Relaxed structures: Ca2Bi2Se5

In Ca2Bi2Se5, one Bi atom in 8 was replaced by Mg or Cd. All runs used one cell of 36 atoms, in which the atoms and the lattice relaxed.

Ca2Bi2Se5 (P-3m1), relaxed in r2SCAN+D3(BJ):
{"group": "P-3m1", "cell": {"a": 4.159, "c": 16.618}, "sites": [["Bi", "2c", 0, 0, 0.3226], ["Ca", "2d", "1/3", "2/3", 0.1026], ["Se", "1a", 0, 0, 0], ["Se", "2d", "1/3", "2/3", 0.4146], ["Se", "2d", "1/3", "2/3", 0.7957]]}

Ca2Bi2Se5 (P-3m1), relaxed in rVV10:
{"group": "P-3m1", "cell": {"a": 4.228, "c": 16.594}, "sites": [["Bi", "2c", 0, 0, 0.3262], ["Ca", "2d", "1/3", "2/3", 0.8967], ["Se", "1a", 0, 0, 0], ["Se", "2d", "1/3", "2/3", 0.2052], ["Se", "2d", "1/3", "2/3", 0.5792]]}

Ca2Bi2Se5 (P-3m1), relaxed in r2SCAN+D3(BJ)-ATM:
{"group": "P-3m1", "cell": {"a": 4.164, "c": 16.676}, "sites": [["Bi", "2c", 0, 0, 0.3218], ["Ca", "2d", "1/3", "2/3", 0.8977], ["Se", "1a", 0, 0, 0], ["Se", "2d", "1/3", "2/3", 0.2037], ["Se", "2d", "1/3", "2/3", 0.5866]]}

Mg substituting for Bi in Ca2Bi2Se5 (P-3m1), 1 in 8, spin-polarized, relaxed in r2SCAN+D3(BJ):
{"group": "P3m1", "cell": {"a": 8.269, "c": 16.418}, "sites": [["Bi", "1a", 0, 0, 0.6738], ["Bi", "3d", 0.0013, 0.5006, 0.6736], ["Bi", "3d", 0.0036, 0.5018, 0.3283], ["Ca", "1b", "1/3", "2/3", 0.899], ["Ca", "1c", "2/3", "1/3", 0.1109], ["Ca", "3d", 0.1658, 0.3316, 0.1055], ["Ca", "3d", 0.3345, 0.1673, 0.8979], ["Mg", "1a", 0, 0, 0.3136], ["Se", "1a", 0, 0, 0.9997], ["Se", "1b", "1/3", "2/3", 0.2074], ["Se", "1b", "1/3", "2/3", 0.5796], ["Se", "1c", "2/3", "1/3", 0.4212], ["Se", "1c", "2/3", "1/3", 0.7931], ["Se", "3d", 0.1581, 0.3163, 0.4108], ["Se", "3d", 0.167, 0.334, 0.7936], ["Se", "3d", 0.3223, 0.1612, 0.2099], ["Se", "3d", 0.3321, 0.1661, 0.5795], ["Se", "3d", 0.5008, 0.0016, 0.0015]]}

Mg substituting for Bi in Ca2Bi2Se5 (P-3m1), 1 in 8, spin-polarized, relaxed in rVV10:
{"group": "P3m1", "cell": {"a": 8.407, "c": 16.473}, "sites": [["Bi", "1a", 0, 0, 0.6722], ["Bi", "3d", 0.0017, 0.5008, 0.671], ["Bi", "3d", 0.0031, 0.5016, 0.3302], ["Ca", "1b", "1/3", "2/3", 0.8989], ["Ca", "1c", "2/3", "1/3", 0.1114], ["Ca", "3d", 0.1658, 0.3316, 0.1057], ["Ca", "3d", 0.3348, 0.1674, 0.8977], ["Mg", "1a", 0, 0, 0.3169], ["Se", "1a", 0, 0, 0.9997], ["Se", "1b", "1/3", "2/3", 0.2071], ["Se", "1b", "1/3", "2/3", 0.5748], ["Se", "1c", "2/3", "1/3", 0.4249], ["Se", "1c", "2/3", "1/3", 0.7929], ["Se", "3d", 0.1574, 0.3147, 0.4146], ["Se", "3d", 0.167, 0.3341, 0.7939], ["Se", "3d", 0.3219, 0.161, 0.2103], ["Se", "3d", 0.3315, 0.1658, 0.5754], ["Se", "3d", 0.5008, 0.0017, 0.0016]]}

Mg substituting for Bi in Ca2Bi2Se5 (P-3m1), 1 in 8, spin-polarized, relaxed in r2SCAN+D3(BJ)-ATM:
{"group": "P3m1", "cell": {"a": 8.279, "c": 16.466}, "sites": [["Bi", "1a", 0, 0, 0.6743], ["Bi", "3d", 0.0012, 0.5006, 0.6742], ["Bi", "3d", 0.0036, 0.5018, 0.3277], ["Ca", "1b", "1/3", "2/3", 0.8991], ["Ca", "1c", "2/3", "1/3", 0.1106], ["Ca", "3d", 0.1658, 0.3316, 0.1053], ["Ca", "3d", 0.3345, 0.1673, 0.8981], ["Mg", "1a", 0, 0, 0.3131], ["Se", "1a", 0, 0, 0.9997], ["Se", "1b", "1/3", "2/3", 0.2071], ["Se", "1b", "1/3", "2/3", 0.5805], ["Se", "1c", "2/3", "1/3", 0.4204], ["Se", "1c", "2/3", "1/3", 0.7934], ["Se", "3d", 0.1582, 0.3164, 0.41], ["Se", "3d", 0.167, 0.334, 0.7939], ["Se", "3d", 0.3224, 0.1612, 0.2095], ["Se", "3d", 0.3322, 0.1661, 0.5804], ["Se", "3d", 0.5008, 0.0015, 0.0014]]}

Cd substituting for Bi in Ca2Bi2Se5 (P-3m1), 1 in 8, relaxed in r2SCAN+D3(BJ):
{"group": "P3m1", "cell": {"a": 8.286, "c": 16.424}, "sites": [["Bi", "1a", 0, 0, 0.6739], ["Bi", "3d", 0.001, 0.5005, 0.6737], ["Bi", "3d", 0.0026, 0.5013, 0.3268], ["Ca", "1b", "1/3", "2/3", 0.8983], ["Ca", "1c", "2/3", "1/3", 0.1085], ["Ca", "3d", 0.1656, 0.3312, 0.1053], ["Ca", "3d", 0.3344, 0.1672, 0.8978], ["Cd", "1a", 0, 0, 0.3227], ["Se", "1a", 0, 0, 0.9995], ["Se", "1b", "1/3", "2/3", 0.2068], ["Se", "1b", "1/3", "2/3", 0.5801], ["Se", "1c", "2/3", "1/3", 0.4202], ["Se", "1c", "2/3", "1/3", 0.7929], ["Se", "3d", 0.1639, 0.3278, 0.4137], ["Se", "3d", 0.1668, 0.3335, 0.7932], ["Se", "3d", 0.3273, 0.1636, 0.2082], ["Se", "3d", 0.3325, 0.1662, 0.5798], ["Se", "3d", 0.5002, 0.0004, 0.0005]]}

Cd substituting for Bi in Ca2Bi2Se5 (P-3m1), 1 in 8, relaxed in rVV10:
{"group": "P3m1", "cell": {"a": 8.429, "c": 16.469}, "sites": [["Bi", "1a", 0, 0, 0.6719], ["Bi", "3d", 0.0012, 0.5006, 0.6711], ["Bi", "3d", 0.002, 0.501, 0.3286], ["Ca", "1b", "1/3", "2/3", 0.898], ["Ca", "1c", "2/3", "1/3", 0.1087], ["Ca", "3d", 0.1656, 0.3312, 0.1056], ["Ca", "3d", 0.3345, 0.1673, 0.8975], ["Cd", "1a", 0, 0, 0.3272], ["Se", "1a", 0, 0, 0.9996], ["Se", "1b", "1/3", "2/3", 0.2064], ["Se", "1b", "1/3", "2/3", 0.5752], ["Se", "1c", "2/3", "1/3", 0.4239], ["Se", "1c", "2/3", "1/3", 0.7927], ["Se", "3d", 0.164, 0.328, 0.4182], ["Se", "3d", 0.1667, 0.3334, 0.7934], ["Se", "3d", 0.3276, 0.1638, 0.2084], ["Se", "3d", 0.3323, 0.1661, 0.5756], ["Se", "3d", 0.5002, 0.0004, 0.0005]]}

Cd substituting for Bi in Ca2Bi2Se5 (P-3m1), 1 in 8, relaxed in r2SCAN+D3(BJ)-ATM:
{"group": "P3m1", "cell": {"a": 8.298, "c": 16.471}, "sites": [["Bi", "1a", 0, 0, 0.6743], ["Bi", "3d", 0.001, 0.5005, 0.6743], ["Bi", "3d", 0.0026, 0.5013, 0.3262], ["Ca", "1b", "1/3", "2/3", 0.8984], ["Ca", "1c", "2/3", "1/3", 0.1083], ["Ca", "3d", 0.1656, 0.3312, 0.1051], ["Ca", "3d", 0.3344, 0.1672, 0.8979], ["Cd", "1a", 0, 0, 0.3223], ["Se", "1a", 0, 0, 0.9995], ["Se", "1b", "1/3", "2/3", 0.2065], ["Se", "1b", "1/3", "2/3", 0.581], ["Se", "1c", "2/3", "1/3", 0.4193], ["Se", "1c", "2/3", "1/3", 0.7932], ["Se", "3d", 0.1639, 0.3279, 0.4129], ["Se", "3d", 0.1668, 0.3335, 0.7935], ["Se", "3d", 0.3273, 0.1636, 0.2079], ["Se", "3d", 0.3326, 0.1663, 0.5807], ["Se", "3d", 0.5002, 0.0004, 0.0005]]}
